Relaxed structures from a DFT study of interstitial H in amorphous Ga-Zn oxide (Ga:Zn = 1:5)

They can include metastable forms and reference structures, such as a clean host or a free molecule. Learned potentials proposed many of the starting structures, and made any amorphous part.

A periodic cell (Ga12HO78Zn60, charge -1), relaxed in r2SCAN:
151
Lattice="12.4633 0 0 0 12.4633 0 0 0 12.4633" pbc="T T T"
O 7.234 3.248 0.064
O 2.123 4.387 0.117
O 6.293 0.06 0.592
H 7.161 6.737 0.732
O 2.913 11.779 0.842
Zn 0.409 4.939 0.943
O 0.238 9.184 0.913
O 5.172 9.56 0.889
O 3.272 6.839 1.029
Zn 11.957 7.37 1.061
Zn 7.231 9.182 1.114
Zn 10.708 9.856 1.099
O 4.588 2.671 1.201
Zn 2.685 2.829 1.207
O 11.784 3.397 1.162
O 10.05 7.916 1.185
Zn 7.352 1.581 1.271
Zn 9.849 3.827 1.399
Zn 4.809 11.543 1.417
Zn 10.238 0.436 1.554
Ga 4.339 8.155 1.784
O 12.172 0.613 1.93
Zn 1.672 0.217 2.043
O 9.196 2.008 1.996
Zn 1.554 9.536 2.185
O 0.476 6.315 2.402
Zn 6.922 5.804 2.49
O 10.398 11.107 2.546
Zn 2.407 6.272 2.74
O 5.746 7.48 2.733
O 1.898 2.038 2.793
Zn 12.404 2.417 2.75
O 10.048 5.129 2.84
Zn 9.518 6.99 2.935
O 7.873 9.321 2.921
Zn 5.347 3.057 2.963
O 2.956 8.53 2.953
O 6.857 1.706 3.158
O 1.3 11.092 3.258
O 4.693 11.449 3.364
Zn 11.99 11.858 3.511
O 6.058 4.655 3.669
Zn 9.55 9.799 3.734
Zn 5.565 0.61 4.01
Zn 8.624 2.071 3.961
O 2.951 4.951 4.012
Ga 6.926 8.161 3.992
O 11.169 2.704 4.155
O 7.959 6.656 4.202
Zn 12.239 6.884 4.198
O 10.702 8.092 4.15
Zn 2.919 11.24 4.28
Ga 10.469 4.382 4.462
Zn 2.675 2.094 4.589
O 4.586 2.257 4.639
Zn 4.63 5.237 4.933
Zn 3.164 8.067 4.875
O 1.494 7.081 5.095
Zn 5.425 10.497 5.058
O 8.857 3.769 5.228
Zn 7.375 5.032 5.231
O 11.916 0.162 5.328
Zn 1.553 4.932 5.384
O 2.572 0.261 5.5
O 11.703 5.335 5.477
O 3.609 9.855 5.49
O 4.676 7.086 5.568
O 6.679 9.072 5.613
O 9.654 10.26 5.636
O 8.868 0.957 5.655
Zn 10.148 12.066 5.72
Zn 12.028 2.193 5.804
O 1.38 2.99 5.779
O 5.816 12.26 5.771
Zn 10.59 8.44 6.08
Zn 5.51 2.611 6.402
O 5.882 4.463 6.378
Zn 0.947 12.28 6.484
Zn 4.114 0.218 6.708
Zn 7.399 0.212 6.802
Ga 5.814 7.783 6.789
Zn 9.065 2.616 6.873
Zn 8.258 9.691 6.932
Zn 1.256 7.205 7.003
O 10.987 2.996 7.327
O 12.043 8.147 7.296
O 7.073 6.639 7.441
Zn 3.127 9.919 7.352
O 7.22 2.061 7.522
Zn 2.144 2.507 7.501
Zn 11.797 4.872 7.467
O 1.419 5.283 7.476
O 4.056 1.975 7.555
O 9.349 8.27 7.644
O 1.354 10.876 7.736
O 7.354 11.058 7.901
O 0.89 1.123 8.053
O 2.414 8.295 8.148
O 4.183 11.358 8.091
Zn 6.088 5.11 8.209
O 5.334 8.802 8.255
O 4.328 5.804 8.534
Zn 0.643 9.32 8.483
Ga 5.741 10.601 8.65
Ga 2.699 5.099 8.824
Zn 11.789 2 8.869
Zn 8.216 7.103 8.854
Zn 10.838 7.696 8.897
Zn 1.86 12.148 9.089
O 11.433 5.775 9.161
Zn 3.911 7.631 9.155
O 2.506 3.343 9.344
O 10.659 0.481 9.371
Zn 7.003 1.953 9.424
Zn 3.996 1.945 9.507
O 7.261 5.336 9.948
O 8.826 2.852 9.97
O 12.416 8.508 10.055
O 3.175 0.4 10.253
O 9.315 7.698 10.347
O 7.782 0.394 10.438
O 5.505 2.538 10.449
O 2.246 6.055 10.384
Zn 0.444 6.673 10.385
Ga 9.425 1.196 10.536
O 5.739 10.747 10.501
O 12.073 3.047 10.563
Zn 11.083 4.713 10.804
Zn 11.463 11.967 10.823
O 0.908 11.486 10.937
Zn 1.522 3.286 10.993
O 4.525 7.578 10.984
Ga 8.102 4.101 11.11
Zn 6.055 6.375 11.088
Zn 9.237 9.442 11.065
Zn 5.106 9.27 11.442
Zn 0.252 9.689 11.513
Ga 6.951 11.698 11.566
O 10.798 10.35 11.664
Ga 2.27 0.066 11.77
O 4.89 5.003 11.831
O 9.517 4.865 12.043
Ga 3.263 5.835 11.961
O 12.044 6.098 12.025
O 10.446 0.836 12.065
Ga 5.42 3.272 12.14
Zn 9.316 6.834 12.155
O 7.969 10.28 12.176
O 1.553 1.707 12.292
Zn 12.025 1.97 12.336
O 7.292 7.36 12.428

A periodic cell (Ga12HO78Zn60, charge -1), relaxed in HSE06:
151
Lattice="12.4633 0 0 0 12.4633 0 0 0 12.4633" pbc="T T T"
O 7.234 3.214 0.041
O 2.122 4.383 0.123
O 6.285 0.052 0.586
H 7.159 6.833 0.677
O 2.908 11.791 0.827
Zn 0.404 4.935 0.941
O 0.255 9.17 0.904
O 5.163 9.549 0.905
O 3.298 6.832 1.024
Zn 11.949 7.362 1.049
Zn 7.237 9.211 1.13
Zn 10.737 9.846 1.109
O 4.6 2.68 1.195
Zn 2.699 2.824 1.198
O 11.777 3.395 1.164
O 10.056 7.924 1.18
Zn 7.344 1.578 1.272
Zn 9.84 3.84 1.419
Zn 4.799 11.537 1.413
Zn 10.253 0.431 1.555
Ga 4.354 8.138 1.809
O 12.174 0.602 1.947
Zn 1.668 0.219 2.035
O 9.197 1.991 2.003
Zn 1.558 9.534 2.184
Zn 6.973 5.781 2.371
O 0.478 6.314 2.389
O 10.412 11.093 2.559
Zn 12.41 2.41 2.738
Zn 2.404 6.286 2.734
O 1.908 2.037 2.784
O 5.706 7.469 2.81
O 10.111 5.121 2.864
Zn 9.484 6.955 2.927
O 2.941 8.502 2.946
O 7.857 9.325 2.94
Zn 5.366 3.076 2.964
O 6.853 1.703 3.156
O 1.313 11.091 3.251
O 4.687 11.462 3.359
Zn 12.003 11.848 3.519
O 6.081 4.692 3.622
Zn 9.551 9.775 3.734
Zn 5.556 0.62 4.016
Zn 8.619 2.046 3.959
O 2.965 4.97 4.007
Ga 6.942 8.128 3.995
O 10.697 8.08 4.145
O 11.209 2.693 4.168
Zn 12.223 6.859 4.187
O 8.002 6.678 4.288
Zn 2.923 11.247 4.288
Ga 10.49 4.355 4.474
Zn 2.684 2.104 4.579
O 4.596 2.273 4.636
Zn 4.671 5.29 4.882
Zn 3.147 8.076 4.879
Zn 5.421 10.496 5.045
O 1.477 7.077 5.09
O 8.871 3.733 5.206
Zn 7.399 5.008 5.151
O 11.919 0.137 5.343
Zn 1.582 4.941 5.388
O 2.576 0.272 5.496
O 11.694 5.329 5.491
O 3.603 9.863 5.493
O 4.619 7.084 5.626
O 6.658 9.064 5.602
O 9.641 10.248 5.639
O 8.871 0.929 5.659
Zn 10.156 12.044 5.74
Zn 12.051 2.185 5.816
O 1.397 2.996 5.779
O 5.813 12.256 5.764
Zn 10.571 8.423 6.078
Zn 5.511 2.654 6.405
O 5.937 4.491 6.359
Zn 0.962 12.269 6.488
Zn 4.121 0.234 6.702
Zn 7.386 0.205 6.802
Ga 5.779 7.817 6.79
Zn 9.064 2.597 6.856
Zn 8.243 9.672 6.925
Zn 1.241 7.197 6.994
O 10.987 2.987 7.327
O 12.034 8.15 7.288
Zn 3.161 9.916 7.372
O 4.064 1.993 7.546
O 7.223 2.05 7.525
Zn 2.148 2.503 7.5
Zn 11.796 4.87 7.468
O 1.417 5.279 7.48
O 7.014 6.73 7.541
O 9.346 8.267 7.66
O 1.371 10.875 7.742
O 7.337 11.043 7.896
O 0.888 1.125 8.044
O 2.397 8.287 8.136
O 4.18 11.399 8.106
Zn 6.082 5.144 8.191
O 5.233 8.861 8.21
O 4.31 5.784 8.542
Zn 0.649 9.31 8.457
Ga 5.725 10.619 8.659
Ga 2.685 5.093 8.831
Zn 11.782 1.992 8.869
Zn 8.22 7.124 8.901
Zn 10.842 7.705 8.9
Zn 3.894 7.615 9.141
Zn 1.863 12.151 9.087
O 11.433 5.783 9.157
O 2.498 3.34 9.344
O 10.655 0.475 9.379
Zn 7.016 1.949 9.431
Zn 3.993 1.951 9.498
O 8.826 2.839 9.985
O 7.265 5.326 9.966
O 12.426 8.52 10.048
O 3.165 0.415 10.257
O 7.788 0.381 10.44
O 5.505 2.517 10.445
O 2.233 6.038 10.391
Zn 0.441 6.686 10.383
O 9.332 7.706 10.375
Ga 9.424 1.188 10.541
O 5.76 10.714 10.508
O 12.074 3.054 10.556
Zn 11.084 4.728 10.802
Zn 11.458 11.962 10.83
O 0.907 11.493 10.934
Zn 1.521 3.29 10.996
O 4.511 7.572 10.963
Ga 8.106 4.096 11.116
Zn 6.037 6.355 11.098
Zn 9.24 9.44 11.105
Zn 5.129 9.236 11.465
Zn 0.255 9.694 11.509
Ga 6.949 11.695 11.566
O 10.809 10.351 11.676
Ga 2.261 0.074 11.763
O 4.867 4.977 11.804
O 9.522 4.858 12.035
Ga 3.26 5.83 11.961
O 12.061 6.09 12.02
O 10.454 0.835 12.062
Ga 5.424 3.263 12.128
Zn 9.252 6.822 12.193
O 7.989 10.315 12.202
O 1.543 1.705 12.291
Zn 12.015 1.994 12.321
O 7.242 7.453 12.366

A periodic cell (Ga12HO78Zn60, charge -1), relaxed in r2SCAN:
151
Lattice="12.4633 0 0 0 12.4633 0 0 0 12.4633" pbc="T T T"
O 7.245 3.26 0.11
O 2.14 4.362 0.083
O 7.271 6.927 0.49
O 6.405 0.032 0.609
O 2.911 11.835 0.792
O 0.194 9.186 0.916
O 5.138 9.596 0.87
Zn 0.479 4.946 0.984
O 3.369 6.805 1.019
Zn 11.958 7.36 1.04
O 4.598 2.602 1.159
Zn 2.695 2.782 1.158
O 11.868 3.403 1.187
Zn 7.245 8.972 1.169
Zn 10.634 9.805 1.182
Zn 7.464 1.569 1.262
O 10.055 7.867 1.279
Zn 9.948 3.799 1.427
Zn 4.816 11.546 1.368
Zn 10.329 0.415 1.481
Ga 4.276 8.252 1.753
O 12.215 0.599 2.03
O 9.277 2.004 2.033
Zn 6.631 6.041 2.049
Zn 1.689 0.208 2.054
Zn 1.46 9.529 2.225
O 0.495 6.343 2.431
O 10.403 11.11 2.603
Zn 2.43 6.324 2.733
O 1.959 2.044 2.792
Zn 12.459 2.407 2.774
O 5.65 7.64 2.804
Zn 5.389 3.083 2.889
O 10.067 5.127 2.853
O 2.874 8.489 2.944
O 7.897 9.341 2.944
Zn 9.606 7 3.027
O 6.891 1.746 3.135
O 6.084 4.802 3.322
O 1.312 11.085 3.294
O 4.693 11.48 3.337
Zn 11.988 11.864 3.57
Zn 9.555 9.831 3.807
Zn 5.565 0.653 3.939
Zn 8.687 2.046 3.937
O 3.011 5.015 4.005
Ga 6.93 8.187 4.015
O 7.979 6.704 4.098
O 11.291 2.744 4.219
O 10.768 8.135 4.217
Zn 12.294 6.899 4.256
Zn 2.938 11.272 4.284
Ga 10.527 4.389 4.472
Zn 2.711 2.175 4.584
O 4.636 2.336 4.599
Zn 4.727 5.336 4.8
Zn 7.422 5.004 4.872
Zn 3.192 8.105 4.889
O 8.872 3.76 5.139
Zn 5.43 10.531 5.067
O 1.546 7.092 5.176
O 11.937 0.177 5.371
Zn 1.672 4.993 5.448
O 2.593 0.323 5.473
O 11.671 5.402 5.524
O 4.764 7.158 5.531
O 3.623 9.891 5.512
O 8.928 0.99 5.647
O 6.732 9.125 5.639
O 9.69 10.28 5.707
O 5.848 12.309 5.705
O 1.444 3.063 5.809
Zn 12.087 2.224 5.904
Zn 10.202 12.085 5.864
Zn 10.656 8.445 6.148
O 5.998 4.551 6.183
Zn 5.511 2.732 6.391
Zn 0.997 12.294 6.472
Zn 4.143 0.329 6.648
Zn 7.388 0.356 6.682
Zn 9.055 2.694 6.829
Ga 5.838 7.841 6.817
Zn 8.298 9.637 6.949
Zn 1.323 7.268 7.09
O 10.929 3.068 7.35
O 12.101 8.192 7.37
Zn 3.187 10.009 7.422
O 4.068 2.07 7.528
Zn 11.807 4.93 7.505
O 1.448 5.332 7.525
O 7.248 2.151 7.552
Zn 2.112 2.549 7.572
O 7.065 6.728 7.561
O 9.381 8.219 7.683
O 1.389 10.931 7.767
O 7.494 11.202 7.895
O 0.709 1.24 7.98
O 4.301 11.475 7.99
Zn 6.105 5.149 8.094
O 2.502 8.363 8.226
O 5.372 8.928 8.229
O 4.361 5.829 8.457
Zn 0.691 9.375 8.549
Ga 5.782 10.71 8.661
Zn 11.465 1.913 8.902
Ga 2.749 5.135 8.852
O 10.492 0.161 9.036
Zn 8.229 7.077 8.978
Zn 10.848 7.743 8.988
Zn 1.482 12.287 9.145
O 11.494 5.836 9.209
Zn 4.022 7.656 9.225
Ga 8.962 11.527 9.301
O 2.572 3.378 9.373
Zn 7.187 1.839 9.485
Zn 4.047 1.875 9.482
O 7.336 5.277 10.013
O 8.912 2.761 10.113
O 12.419 8.568 10.112
O 2.975 0.462 10.163
O 7.823 0.188 10.311
O 2.37 6.166 10.396
Zn 0.534 6.749 10.42
O 5.586 2.357 10.454
O 12.038 3.043 10.489
O 9.279 7.651 10.478
O 5.599 10.893 10.473
H 9.309 2.071 10.688
Zn 9.166 9.593 10.738
Zn 11.143 4.765 10.842
Zn 1.491 3.226 10.945
O 4.857 7.59 10.948
O 0.686 11.63 10.945
Zn 11.088 12.077 10.886
Ga 8.175 4.091 11.191
Zn 6.22 6.289 11.308
Zn 5.527 9.248 11.429
Zn 0.073 9.835 11.541
Ga 6.933 11.648 11.557
Ga 2.177 0.083 11.739
O 4.915 4.911 11.808
O 10.631 10.372 11.814
Ga 3.305 5.755 11.982
O 12.159 6.09 12.037
O 7.596 9.907 11.979
O 10.428 0.932 12.083
Ga 5.448 3.172 12.098
O 9.585 4.859 12.114
O 1.513 1.733 12.295
Zn 11.97 2.01 12.283
Zn 9.187 6.849 12.278

A periodic cell (Ga12HO78Zn60, charge -1), relaxed in HSE06:
151
Lattice="12.4633 0 0 0 12.4633 0 0 0 12.4633" pbc="T T T"
O 7.241 3.269 0.105
O 2.137 4.356 0.088
O 7.277 6.933 0.502
O 6.406 0.028 0.599
O 2.909 11.841 0.782
O 0.213 9.178 0.91
O 5.122 9.591 0.872
Zn 0.471 4.942 0.976
O 3.369 6.802 1.013
Zn 11.97 7.359 1.038
O 4.603 2.615 1.149
Zn 2.701 2.772 1.151
O 11.865 3.398 1.188
Zn 7.234 8.977 1.172
Zn 10.655 9.797 1.183
Zn 7.454 1.572 1.259
O 10.069 7.862 1.281
Zn 9.949 3.792 1.436
Zn 4.815 11.543 1.364
Zn 10.338 0.415 1.488
Ga 4.275 8.24 1.75
Zn 1.686 0.211 2.044
O 12.216 0.597 2.041
O 9.271 1.992 2.037
Zn 6.653 6.062 2.081
Zn 1.475 9.538 2.218
O 0.489 6.333 2.431
O 10.42 11.096 2.61
Zn 2.421 6.329 2.731
O 1.963 2.042 2.786
Zn -0.001 2.404 2.769
O 5.651 7.659 2.804
Zn 5.388 3.083 2.888
O 10.061 5.118 2.864
O 2.875 8.475 2.936
O 7.904 9.346 2.945
Zn 9.619 6.996 3.027
O 6.883 1.743 3.13
O 6.081 4.798 3.323
O 1.328 11.088 3.286
O 4.697 11.483 3.335
Zn 12.003 11.856 3.572
Zn 9.562 9.832 3.815
Zn 5.562 0.653 3.947
Zn 8.673 2.033 3.936
O 3.01 5.029 4.008
Ga 6.939 8.195 4.007
O 7.96 6.695 4.056
O 11.309 2.754 4.223
O 10.765 8.127 4.227
Zn 12.294 6.888 4.262
Zn 2.946 11.272 4.287
Ga 10.526 4.381 4.475
Zn 2.706 2.163 4.582
O 4.631 2.33 4.594
Zn 4.733 5.348 4.786
Zn 7.422 4.993 4.86
Zn 3.195 8.105 4.885
O 8.871 3.752 5.132
Zn 5.429 10.536 5.069
O 1.545 7.094 5.177
O 11.938 0.17 5.375
O 2.592 0.317 5.478
Zn 1.686 4.992 5.455
O 11.652 5.403 5.528
O 4.766 7.161 5.532
O 3.625 9.889 5.508
O 8.925 0.976 5.646
O 6.736 9.123 5.627
O 9.691 10.28 5.716
O 5.843 12.312 5.709
O 1.452 3.062 5.813
Zn 12.094 2.23 5.905
Zn 10.208 12.083 5.877
O 5.995 4.545 6.173
Zn 10.654 8.447 6.158
Zn 5.503 2.729 6.383
Zn 0.996 12.295 6.479
Zn 4.139 0.325 6.656
Zn 7.383 0.354 6.687
Zn 9.051 2.685 6.818
Ga 5.845 7.85 6.804
Zn 8.305 9.637 6.961
Zn 1.32 7.264 7.088
O 10.926 3.064 7.349
O 12.102 8.193 7.371
Zn 3.183 10.009 7.417
O 4.069 2.067 7.529
Zn 11.799 4.93 7.505
O 1.445 5.331 7.529
O 7.248 2.145 7.551
Zn 2.115 2.545 7.574
O 7.059 6.735 7.557
O 9.376 8.206 7.686
O 1.389 10.931 7.77
O 7.488 11.199 7.895
O 0.713 1.238 7.983
O 4.304 11.466 7.989
Zn 6.076 5.171 8.059
O 2.501 8.361 8.221
O 5.375 8.931 8.211
O 4.341 5.829 8.457
Zn 0.699 9.365 8.541
Ga 5.781 10.706 8.658
Zn 11.468 1.911 8.898
Ga 2.736 5.138 8.86
O 10.485 0.164 9.042
Zn 8.233 7.052 8.983
Zn 10.849 7.747 8.992
Zn 1.486 12.283 9.147
O 11.489 5.837 9.209
Zn 4.032 7.659 9.214
Ga 8.956 11.535 9.306
O 2.569 3.384 9.372
Zn 4.045 1.882 9.484
Zn 7.185 1.851 9.49
O 7.346 5.302 10.039
O 8.903 2.774 10.126
O 12.426 8.572 10.111
O 2.977 0.465 10.163
O 7.817 0.195 10.307
O 2.361 6.155 10.404
Zn 0.529 6.754 10.423
O 5.582 2.378 10.451
O 12.039 3.045 10.491
O 9.283 7.653 10.48
O 5.604 10.897 10.464
H 9.3 2.084 10.693
Zn 11.142 4.767 10.842
Zn 9.161 9.59 10.752
Zn 1.491 3.223 10.944
O 4.865 7.609 10.935
O 0.693 11.63 10.943
Zn 11.083 12.069 10.89
Ga 8.175 4.106 11.2
Zn 6.209 6.301 11.329
Zn 5.512 9.266 11.435
Zn 0.077 9.837 11.539
Ga 6.933 11.651 11.549
Ga 2.179 0.081 11.731
O 4.905 4.918 11.807
O 10.638 10.368 11.819
Ga 3.294 5.746 11.986
O 12.162 6.088 12.036
O 7.585 9.916 11.985
O 10.442 0.923 12.09
Ga 5.45 3.186 12.093
O 9.587 4.858 12.119
O 1.517 1.726 12.29
Zn 11.971 2.015 12.278
Zn 9.187 6.851 12.279

A periodic cell (Ga12O78Zn60), relaxed in r2SCAN:
150
Lattice="12.4633 0 0 0 12.4633 0 0 0 12.4633" pbc="T T T"
O 2.16 4.371 0.087
O 7.327 6.886 0.491
O 6.396 0.057 0.688
O 5.051 9.651 0.826
O 2.884 11.839 0.831
O 0.182 9.224 0.928
Zn 0.504 4.97 0.987
O 3.291 6.84 0.983
Zn 11.951 7.376 1.061
O 4.654 2.63 1.166
Zn 2.744 2.794 1.164
O 11.884 3.437 1.218
Zn 10.694 9.853 1.218
Zn 7.492 1.625 1.279
O 10.046 7.899 1.256
Zn 7.116 8.919 1.288
Zn 9.955 3.805 1.424
Zn 4.784 11.575 1.398
Zn 10.342 0.452 1.58
Ga 4.234 8.262 1.688
Zn 1.692 0.242 2.097
O 12.228 0.624 2.114
O 9.286 2.041 2.076
Zn 6.687 6.019 2.062
Zn 1.478 9.559 2.226
O 0.487 6.375 2.447
O 5.723 7.707 2.605
O 10.404 11.107 2.645
Zn 2.42 6.357 2.738
O 1.98 2.087 2.803
Zn 0.012 2.448 2.809
Zn 5.411 3.091 2.914
O 10.017 5.158 2.857
O 2.895 8.51 2.939
Zn 9.571 7.047 3.053
O 7.803 9.34 3.054
O 6.935 1.774 3.183
O 6.098 4.811 3.342
O 1.329 11.087 3.323
O 4.7 11.499 3.362
Zn 12.01 11.848 3.611
Zn 9.476 9.839 3.825
Zn 5.59 0.668 3.941
Zn 8.735 2.129 4.007
O 3.034 5.094 4.04
O 7.932 6.716 4.096
Ga 6.784 8.133 4.099
O 11.238 2.779 4.207
Zn 12.31 6.958 4.278
O 10.745 8.15 4.257
Zn 2.951 11.267 4.316
Ga 10.516 4.443 4.485
Zn 2.711 2.163 4.607
O 4.636 2.335 4.61
Zn 4.757 5.369 4.804
Zn 7.43 5.029 4.927
Zn 3.253 8.115 4.871
Zn 5.472 10.529 5.03
O 1.591 7.155 5.175
O 8.895 3.825 5.256
O 5.067 7.32 5.297
O 11.97 0.22 5.384
Zn 1.655 5.001 5.438
O 2.609 0.317 5.501
O 11.731 5.42 5.504
O 3.675 9.883 5.526
O 9.001 1.083 5.746
O 6.817 9.223 5.715
O 9.736 10.336 5.713
O 5.869 12.286 5.712
O 1.421 3.063 5.8
Zn 10.229 12.14 5.84
Zn 12.044 2.26 5.885
O 5.965 4.607 6.211
Zn 10.689 8.538 6.186
Zn 5.459 2.785 6.403
Zn 1.006 12.336 6.509
Zn 7.389 0.451 6.562
Zn 4.174 0.346 6.655
Ga 5.94 7.897 6.83
Zn 8.34 9.711 6.936
Zn 9.012 2.846 7.061
Zn 1.363 7.295 7.084
O 10.977 3.112 7.363
O 12.13 8.204 7.378
Zn 3.212 10.052 7.421
O 4.012 2.078 7.521
O 7.124 2.138 7.506
Zn 11.854 4.955 7.497
O 1.479 5.357 7.502
O 7.161 6.743 7.502
Zn 2.063 2.564 7.575
O 9.418 8.397 7.832
O 1.42 10.949 7.78
O 0.68 1.244 8.048
O 4.372 11.485 7.996
Zn 6.164 5.202 8.144
O 7.643 11.28 8.055
O 2.553 8.392 8.218
O 5.479 8.934 8.28
O 4.376 5.884 8.371
Zn 0.736 9.381 8.554
Ga 5.827 10.724 8.694
Ga 2.786 5.149 8.823
Zn 11.471 2.034 8.946
O 10.564 0.079 9.048
Zn 8.26 7.078 8.985
Zn 10.896 7.746 9.009
O 11.55 5.856 9.207
Zn 4.045 7.661 9.235
Ga 8.832 12.232 9.166
Zn 1.48 12.293 9.173
O 2.557 3.404 9.364
Zn 3.985 1.863 9.468
Zn 7.102 2.061 9.483
O 8.85 2.919 9.56
O 7.324 5.331 9.965
O 12.458 8.572 10.117
O 2.988 0.416 10.19
O 2.413 6.172 10.375
Zn 0.579 6.748 10.436
O 7.796 0.31 10.491
O 5.5 2.359 10.453
O 12.063 3.051 10.534
O 9.318 7.556 10.524
O 5.679 10.898 10.5
Zn 11.183 4.78 10.823
Ga 8.295 3.973 10.948
Zn 1.522 3.239 10.965
O 4.882 7.573 10.955
O 0.684 11.622 10.97
Zn 11.153 12.103 10.958
Zn 6.272 6.277 11.332
Zn 9.17 9.257 11.287
Zn 5.453 9.259 11.425
Zn 0.106 9.822 11.543
Ga 6.924 11.657 11.665
Ga 2.175 0.093 11.77
O 4.949 4.929 11.844
O 10.609 10.364 11.758
O 9.609 4.757 12.036
Ga 3.329 5.755 11.973
O 12.167 6.117 12.047
Ga 5.503 3.189 12.093
O 7.587 9.923 12.098
O 10.499 0.876 12.183
O 1.531 1.747 12.313
Zn 11.972 2.04 12.323
O 7.334 3.189 12.398
Zn 9.213 6.672 12.351
